Relaxed crystal structures

Mg2InRuO6 (R3), relaxed in r2SCAN:
{"group": "R3", "cell": {"a": 5.205, "c": 13.995}, "sites": [["Ru", "3a", 0, 0, 0.34], ["Mg", "3a", 0, 0, 0.1362], ["Mg", "3a", 0, 0, 0.6413], ["In", "3a", 0, 0, 0.8515], ["O", "9b", 0.2842, 0.9889, 0.2473], ["O", "9b", 0.0271, 0.6897, 0.4078]]}

InGeRuO6 (P-31c), relaxed in r2SCAN:
{"group": "P-31c", "cell": {"a": 5.018, "c": 9.126}, "sites": [["In", "2b", 0, 0, 0], ["Ge", "2c", "1/3", "2/3", 0.25], ["Ru", "2d", "2/3", "1/3", 0.25], ["O", "12i", 0.3543, 0.9918, 0.1367]]}

In2RuSbO8 (P2/c), relaxed in r2SCAN:
{"group": "P2/c", "cell": {"a": 4.769, "b": 11.5, "c": 5.199, "beta": 92.77}, "sites": [["Ru", "2e", 0, 0.8289, 0.25], ["Sb", "2e", 0, 0.3293, 0.25], ["In", "2f", 0.5, 0.0865, 0.25], ["In", "2f", 0.5, 0.5862, 0.25], ["O", "4g", 0.2528, 0.9388, 0.3979], ["O", "4g", 0.2587, 0.44, 0.4049], ["O", "4g", 0.2143, 0.197, 0.4397], ["O", "4g", 0.2211, 0.7027, 0.4391]]}

In2RuTaO8 (P2/c), relaxed in r2SCAN:
{"group": "P2/c", "cell": {"a": 4.78, "b": 11.531, "c": 5.176, "beta": 92.13}, "sites": [["Ru", "2e", 0, 0.8304, 0.25], ["Ta", "2e", 0, 0.3326, 0.25], ["In", "2f", 0.5, 0.0863, 0.25], ["In", "2f", 0.5, 0.589, 0.25], ["O", "4g", 0.2518, 0.9384, 0.3989], ["O", "4g", 0.2606, 0.4392, 0.3987], ["O", "4g", 0.2138, 0.1961, 0.4396], ["O", "4g", 0.2189, 0.7013, 0.4386]]}

In2RuNbO8 (P2/c), relaxed in r2SCAN:
{"group": "P2/c", "cell": {"a": 4.784, "b": 11.527, "c": 5.174, "beta": 92.1}, "sites": [["Ru", "2e", 0, 0.8309, 0.25], ["Nb", "2e", 0, 0.3338, 0.25], ["In", "2f", 0.5, 0.0867, 0.25], ["In", "2f", 0.5, 0.5904, 0.25], ["O", "4g", 0.2517, 0.9386, 0.3993], ["O", "4g", 0.2611, 0.4396, 0.3981], ["O", "4g", 0.2143, 0.1962, 0.4408], ["O", "4g", 0.2185, 0.7014, 0.4386]]}

In2RuVO8 (P2/c), relaxed in r2SCAN:
{"group": "P2/c", "cell": {"a": 4.721, "b": 11.342, "c": 5.074, "beta": 92.69}, "sites": [["Ru", "2e", 0, 0.8265, 0.25], ["V", "2e", 0, 0.3376, 0.25], ["In", "2f", 0.5, 0.0919, 0.25], ["In", "2f", 0.5, 0.5933, 0.25], ["O", "4g", 0.2525, 0.9379, 0.3974], ["O", "4g", 0.2505, 0.4371, 0.3863], ["O", "4g", 0.2138, 0.2042, 0.4395], ["O", "4g", 0.2116, 0.6962, 0.452]]}

InGeRuO6 (P312), relaxed in r2SCAN:
{"group": "P312", "cell": {"a": 5.018, "c": 4.561}, "sites": [["In", "1a", 0, 0, 0], ["Ge", "1d", "1/3", "2/3", 0.5], ["Ru", "1f", "2/3", "1/3", 0.5], ["O", "6l", 0.3544, 0.9921, 0.2735]]}

Zn2InRuO6 (R3), relaxed in r2SCAN:
{"group": "R3", "cell": {"a": 5.243, "c": 13.914}, "sites": [["Ru", "3a", 0, 0, 0.34], ["Zn", "3a", 0, 0, 0.1262], ["Zn", "3a", 0, 0, 0.6285], ["In", "3a", 0, 0, 0.847], ["O", "9b", 0.2894, 0.9976, 0.2494], ["O", "9b", 0.025, 0.6934, 0.4101]]}

LiIn2RuO6 (R3), relaxed in r2SCAN:
{"group": "R3", "cell": {"a": 5.334, "c": 14.136}, "sites": [["Ru", "3a", 0, 0, 0.335], ["Li", "3a", 0, 0, 0.1283], ["In", "3a", 0, 0, 0.6268], ["In", "3a", 0, 0, 0.8412], ["O", "9b", 0.2932, 0.0121, 0.2426], ["O", "9b", 0.0438, 0.7119, 0.4021]]}

Mg2InRuO6 (R3), relaxed in r2SCAN:
{"group": "R3", "cell": {"a": 5.248, "c": 13.817}, "sites": [["Ru", "3a", 0, 0, 0.34], ["Mg", "3a", 0, 0, 0.134], ["In", "3a", 0, 0, 0.6297], ["Mg", "3a", 0, 0, 0.8455], ["O", "9b", 0.299, 0.0228, 0.2452], ["O", "9b", 0.0353, 0.7008, 0.4097]]}

InZrRuO6 (P312), relaxed in r2SCAN+U:
{"group": "P312", "cell": {"a": 5.219, "c": 4.573}, "sites": [["Zr", "1a", 0, 0, 0], ["In", "1d", "1/3", "2/3", 0.5], ["Ru", "1f", "2/3", "1/3", 0.5], ["O", "6l", 0.3499, 0.0283, 0.2601]]}

AlRuO4 (P2/c), relaxed in r2SCAN+U:
{"group": "P2/c", "cell": {"a": 4.355, "b": 5.441, "c": 4.883, "beta": 90.7}, "sites": [["Ru", "2e", 0, 0.157, 0.25], ["Al", "2f", 0.5, 0.6441, 0.25], ["O", "4g", 0.2714, 0.3859, 0.4193], ["O", "4g", 0.2399, 0.8792, 0.4173]]}
